Relaxed structures: P63/mmc Ti2InN(0001) on P63/mmc Ru(0001)

3 cells of Ti2InN(0001) on 4 of Ru(0001), with [01-10] along [11-20]; the film is strained by +1.7% and +1.7% in the plane and −1.0% along its normal. The learned potential PET-MAD placed the film on the substrate, for up to three pairs of terminations. DFT then relaxed up to 6 Å on each side of the interface, with the rest of the substrate held and the rest of the film rigid, and the same atoms of each slab alone.

The strained slab of P63/mmc Ti2InN(0001) alone (6 In, 6 N and 12 Ti atoms), relaxed in r2SCAN+rVV10:
24
Lattice="5.3983 0 0 -2.6992 4.6751 0 0 0 25.6" pbc="T T F"
Ti 1.802 0 7.035
Ti -0.897 1.558 7.035
Ti 1.802 3.116 7.035
N 0.901 1.557 8.108
N -1.798 3.115 8.108
N 0.901 4.674 8.108
Ti 2.699 1.555 9.197
Ti 0 3.114 9.197
Ti 2.699 4.672 9.197
In 1.801 0.002 11.569
In -0.898 1.56 11.569
In 1.801 3.119 11.569
Ti 2.7 1.555 13.911
Ti 0.001 3.113 13.911
Ti 2.7 4.672 13.911
N 0.9 1.555 14.985
N 3.6 3.113 14.985
N 0.9 4.671 14.985
Ti 4.501 1.552 16.066
Ti 1.802 3.111 16.066
Ti -0.898 4.669 16.066
In 2.713 1.542 18.509
In 0.013 3.1 18.509
In -2.686 4.659 18.509
